Relaxed crystal structures

Sr(N3)2 (P21/m), relaxed in r2SCAN:
{"group": "P2_1/m", "cell": {"a": 5.299, "b": 4.041, "c": 9.442, "beta": 98.75}, "sites": [["Sr", "2e", 0.174, 0.25, 0.2189], ["N", "2e", 0.1292, 0.25, 0.9014], ["N", "2e", 0.3465, 0.25, 0.8887], ["N", "2e", 0.5624, 0.25, 0.8786], ["N", "2e", 0.7156, 0.25, 0.335], ["N", "2e", 0.7445, 0.25, 0.4603], ["N", "2e", 0.7726, 0.25, 0.5863]]}

Sr(N3)2 (C2/c), relaxed in r2SCAN:
{"group": "C2/c", "cell": {"a": 11.618, "b": 6.308, "c": 6.241, "beta": 115.52}, "sites": [["Sr", "4e", 0, 0.2493, 0.25], ["N", "8f", 0.1441, 0.9464, 0.554], ["N", "8f", 0.2508, 0.9466, 0.6956], ["N", "8f", 0.3574, 0.9476, 0.8376]]}

Ra(N3)2 (C2/c), relaxed in r2SCAN:
{"group": "C2/c", "cell": {"a": 12.343, "b": 6.89, "c": 6.707, "beta": 115.61}, "sites": [["Ra", "4e", 0, 0.2488, 0.25], ["N", "8f", 0.151, 0.9553, 0.5684], ["N", "8f", 0.2512, 0.9542, 0.7025], ["N", "8f", 0.3514, 0.9534, 0.837]]}

Sr(N3)2 (C2/c), relaxed in r2SCAN:
{"group": "C2/c", "cell": {"a": 10.561, "b": 6.368, "c": 6.282, "beta": 94.81}, "sites": [["Sr", "4e", 0, 0.2517, 0.25], ["N", "8f", 0.143, 0.9522, 0.4867], ["N", "8f", 0.2491, -0.0038, 0.4672], ["N", "8f", 0.3548, 0.0424, 0.445]]}

Ra(N3)2 (P-1), relaxed in r2SCAN:
{"group": "P-1", "cell": {"a": 5.906, "b": 5.995, "c": 6.443, "alpha": 97.1, "beta": 95.19, "gamma": 95.42}, "sites": [["Ra", "1a", 0, 0, 0], ["Ra", "1h", 0.5, 0.5, 0.5], ["N", "2i", 0.0168, 0.2304, 0.4322], ["N", "2i", 0.0497, 0.7614, 0.4073], ["N", "2i", 0.2667, 0.5517, 0.9208], ["N", "2i", 0.2705, 0.4719, 0.0727], ["N", "2i", 0.3928, 0.0832, 0.6979], ["N", "2i", 0.4622, 0.0157, 0.2473]]}

KN3 (R-3m), relaxed in r2SCAN:
{"group": "R-3m", "cell": {"a": 5.431, "c": 7.822}, "sites": [["K", "3a", 0, 0, 0], ["N", "3b", 0, 0, 0.5], ["N", "6c", 0, 0, 0.3496]]}

Ra(N3)2 (C2/m), relaxed in r2SCAN:
{"group": "C2/m", "cell": {"a": 9.834, "b": 4.195, "c": 5.664, "beta": 102.93}, "sites": [["Ra", "2a", 0, 0, 0], ["N", "4i", 0.3239, 0, 0.1907], ["N", "4i", 0.3475, 0, 0.4043], ["N", "4i", 0.3708, 0, 0.6159]]}
